Relaxed structures: Fm-3m Pt(111) on P63mc PbI2(0001) [4H polytype]

19 cells of Pt(111) on 7 of PbI2(0001), with [2-53] along [5-4-10]; the film is strained by −0.3% and −0.3% in the plane and +0.6% along its normal. The learned potential PET-MAD placed the film on the substrate, for up to three pairs of terminations. DFT then relaxed up to 6 Å on each side of the interface, with the rest of the substrate held and the rest of the film rigid, and the same atoms of each slab alone.

The strained slab of Fm-3m Pt(111) alone (Pt114), relaxed in r2SCAN+rVV10:
114
Lattice="-2.2849 11.8724 0 -9.1394 -7.915 0 0 0 25.6" pbc="T T F"
Pt -9.104 -7.751 7.107
Pt -8.503 -5.042 7.107
Pt -5.857 -4.209 7.108
Pt -7.902 -2.334 7.107
Pt -5.257 -1.501 7.106
Pt -2.611 -0.669 7.106
Pt -9.946 -0.459 7.107
Pt -7.3 0.373 7.106
Pt -4.655 1.206 7.107
Pt -2.01 2.039 7.107
Pt -9.345 2.247 7.107
Pt -6.7 3.08 7.108
Pt -4.054 3.914 7.107
Pt -1.408 4.747 7.107
Pt -8.743 4.955 7.107
Pt -6.098 5.788 7.108
Pt -3.452 6.622 7.107
Pt -5.497 8.496 7.107
Pt -2.851 9.329 7.107
Pt -8.019 -6.578 9.409
Pt -7.417 -3.87 9.408
Pt -4.771 -3.037 9.408
Pt -9.461 -1.996 9.408
Pt -6.815 -1.163 9.407
Pt -4.17 -0.329 9.408
Pt -1.525 0.504 9.409
Pt -8.86 0.712 9.408
Pt -6.215 1.545 9.408
Pt -3.57 2.378 9.408
Pt -10.905 2.587 9.409
Pt -0.924 3.212 9.409
Pt -8.259 3.42 9.409
Pt -5.614 4.253 9.409
Pt -2.968 5.086 9.408
Pt -7.658 6.128 9.408
Pt -5.011 6.961 9.408
Pt -2.365 7.794 9.408
Pt -4.41 9.668 9.408
Pt -6.933 -5.401 11.669
Pt -8.977 -3.526 11.669
Pt -6.331 -2.693 11.669
Pt -3.686 -1.86 11.669
Pt -8.375 -0.819 11.669
Pt -5.73 0.015 11.669
Pt -3.085 0.848 11.669
Pt -10.42 1.056 11.67
Pt -0.44 1.682 11.669
Pt -7.775 1.889 11.669
Pt -5.13 2.723 11.669
Pt -2.484 3.556 11.669
Pt -9.819 3.764 11.67
Pt -7.174 4.597 11.669
Pt -4.528 5.43 11.669
Pt -1.882 6.264 11.669
Pt -6.572 7.305 11.669
Pt -3.926 8.138 11.669
Pt -3.326 10.846 11.669
Pt -9.093 -7.761 13.93
Pt -8.491 -5.053 13.93
Pt -5.846 -4.22 13.93
Pt -7.89 -2.346 13.93
Pt -5.245 -1.512 13.93
Pt -2.599 -0.679 13.93
Pt -9.934 -0.471 13.93
Pt -7.289 0.362 13.93
Pt -4.643 1.195 13.93
Pt -1.998 2.029 13.93
Pt -9.333 2.237 13.93
Pt -6.688 3.07 13.93
Pt -4.042 3.903 13.93
Pt -1.396 4.736 13.93
Pt -8.732 4.945 13.93
Pt -6.086 5.778 13.93
Pt -3.441 6.611 13.93
Pt -5.485 8.485 13.93
Pt -2.839 9.319 13.93
Pt -8.009 -6.581 16.192
Pt -7.408 -3.874 16.192
Pt -4.763 -3.04 16.192
Pt -9.453 -1.999 16.192
Pt -6.807 -1.166 16.192
Pt -4.161 -0.333 16.192
Pt -1.516 0.5 16.192
Pt -8.851 0.709 16.192
Pt -6.206 1.542 16.192
Pt -3.56 2.375 16.192
Pt -10.896 2.583 16.192
Pt -0.914 3.208 16.192
Pt -8.25 3.416 16.192
Pt -5.604 4.25 16.192
Pt -2.959 5.083 16.192
Pt -7.649 6.124 16.192
Pt -5.003 6.957 16.192
Pt -2.357 7.79 16.192
Pt -4.402 9.665 16.192
Pt -6.93 -5.401 18.494
Pt -8.975 -3.526 18.494
Pt -6.329 -2.693 18.494
Pt -3.683 -1.86 18.494
Pt -8.373 -0.819 18.494
Pt -5.728 0.014 18.494
Pt -3.082 0.848 18.494
Pt -10.418 1.056 18.494
Pt -0.437 1.681 18.494
Pt -7.772 1.889 18.494
Pt -5.127 2.722 18.494
Pt -2.481 3.555 18.494
Pt -9.817 3.764 18.494
Pt -7.171 4.597 18.494
Pt -4.525 5.43 18.494
Pt -1.88 6.263 18.494
Pt -6.57 7.305 18.494
Pt -3.924 8.138 18.494
Pt -3.323 10.845 18.494
